Crystal record: Si2Sb2O (I4/mmm)

Si2Sb2O was derived from Si2As2O (I4/mmm; itself a randomly generated crystal) by replacing As by Sb.

We optimised the atoms and lattice with plane-wave PBE in VASP, keeping the symmetry.

Computing times, on virtual CPUs of a shared server
Method | k-points | One run
PBE (VASP) | 9×9×9 | 1.8 min on 1 CPU
r2SCAN (VASP) | 9×9×9 | 7.5 min on 1 CPU
One run is the wall time to compute the 5-atom cell from scratch, at fixed geometry with those k-points, plus any analysis of its bands, orbitals and charges, which differs between methods.

A machine-learned potential finds that this structure, once disturbed, distorts and gains at least 88 meV per atom. The density of states is a broadened average over interpolated bands, and can be 20% or more from the value at the Fermi level itself.

Tetragonal, I4/mmm (No. 139), with a = 5.139 Å, c = 10.368 Å
O 2b (0, 0, 1/2)
Si 4e (0, 0, 0.3415)
Sb 4d (0, 1/2, 1/4)

Property | PBE
Formation energy (eV/atom) | −0.371
Volume per atom (Å³) | 27.38
Density of states at E_F (states/eV per atom) | 0.36

It has no band gap in PBE, and the states at the Fermi level are mainly Sb p. The machine-learned potential SevenNet-0 has no result, as it relaxes the parent to another structure.